Relaxed point defects in Sr4Sn4O11 (P1)

Each is one defect in a periodic cell, named by the atoms that it adds and removes. Nearby atoms may have rearranged, and its site needn't be the most stable one. Unless it was free, the lattice is the bulk crystal's, which may come from another functional.

One interstitial He atom (HeO11Sn4Sr4), relaxed in r2SCAN with the lattice free:
20
Lattice="-0.082 -5.6982 -0.0024 -5.8691 0.1227 -0.0151 0.0544 5.6526 -8.3268" pbc="T T T"
O -5.471 3.243 -8.257
Sr -5.844 0.12 -8.18
O -3.328 0.192 -8.18
Sr -3.02 3.324 -8.231
O -1.185 1.387 -6.365
O -1.612 4.276 -6.407
Sn -2.96 0.297 -6.203
Sn -5.839 3.145 -6.195
O -4.652 -0.952 -5.955
O -4.175 1.946 -5.929
Sr -2.938 -2.391 -4.24
O -2.649 0.156 -4.224
Sr -0.103 0.223 -4.225
O -0.406 -2.655 -4.093
O -4.198 -1.32 -2.277
Sn -5.838 -2.441 -2.056
Sn -3.038 0.43 -2.081
O -5.223 1.348 -2.082
O -1.473 -1.311 -1.719
He -1.474 -3.933 -0.387

One Sn vacancy (O44Sn15Sr16), relaxed in r2SCAN:
75
Lattice="-5.5398 5.6351 -8.1771 0.382 11.3941 0.0381 17.0343 -5.6528 8.1422" pbc="T T T"
O -5.332 8.372 -8.093
O -4.057 10.37 -6.358
Sn -2.597 5.896 -6.124
Sn -2.445 11.63 -6.096
O -3.712 7.542 -5.797
O -0.781 12.858 -5.849
Sr -2.506 3.158 -4.169
O -2.171 5.681 -4.177
O 0.17 3.417 -4.093
Sr 0.321 6.007 -4.109
Sr 0.348 11.506 -4.128
O 3.237 5.636 -4.009
Sr -2.51 8.747 -4.02
O 0.046 8.856 -4.045
O -0.951 12.99 -2.316
O 2.214 7.682 -2.237
O 7.201 12.444 -2.087
Sn 0.248 2.978 -2.019
Sn 5.89 3.047 -2.017
Sn 3.106 5.876 -1.97
O -0.757 7.125 -1.957
Sn 0.333 8.784 -1.987
O 1.357 10.533 -2.033
Sn 3.06 11.865 -1.979
O 4.952 5.048 -1.884
O 4.086 2.108 -1.843
O 4.35 10.373 -1.772
O 1.71 4.502 -1.698
Sr 3.223 8.911 -0.09
Sr 5.938 11.383 -0.095
O 8.713 0.592 -0.025
O 6.206 3.138 0.014
Sr 8.796 3.193 -0.009
Sr 11.552 5.809 -0.003
O 3.293 6.356 0.019
Sr 11.432 0.126 0.146
O 2.511 0.493 0.072
O 8.664 6.007 0.097
O 6.302 8.586 0.093
O 0.608 8.759 0.065
Sr 2.932 3.062 0.238
Sr 5.995 6.016 0.21
Sr 8.856 8.62 0.167
O 4.471 10.025 1.719
O 10.2 10.011 1.842
O 6.995 -0.865 1.931
O 4.657 1.488 1.854
O 10.06 4.322 1.891
O 4.328 4.381 1.89
O 10.542 7.172 1.958
Sn 8.659 0.309 2.059
Sn 5.936 3.093 2.057
Sn 11.663 3.052 2.1
Sn 8.842 5.952 2.11
Sn 6.108 8.844 2.068
Sn 11.835 8.771 2.093
O 12.717 -0.977 2.189
O 10.4 1.391 2.219
O 7.153 4.763 2.211
O 7.581 1.973 2.441
O 7.697 7.609 2.357
O 13.415 7.563 2.413
Sr 8.611 -2.545 4.018
Sr 11.699 5.856 4.014
O 11.111 -2.521 4.109
Sr 11.56 0.181 4.079
O 11.638 3.312 4.078
O 14.499 5.595 4.141
O 9.039 5.966 4.134
Sr 9.07 3.353 4.219
O 13.181 -1.65 5.911
Sn 14.366 0.265 6.056
Sn 14.613 6.049 6.16
O 15.838 -1.232 6.44
O 15.442 4.22 6.396
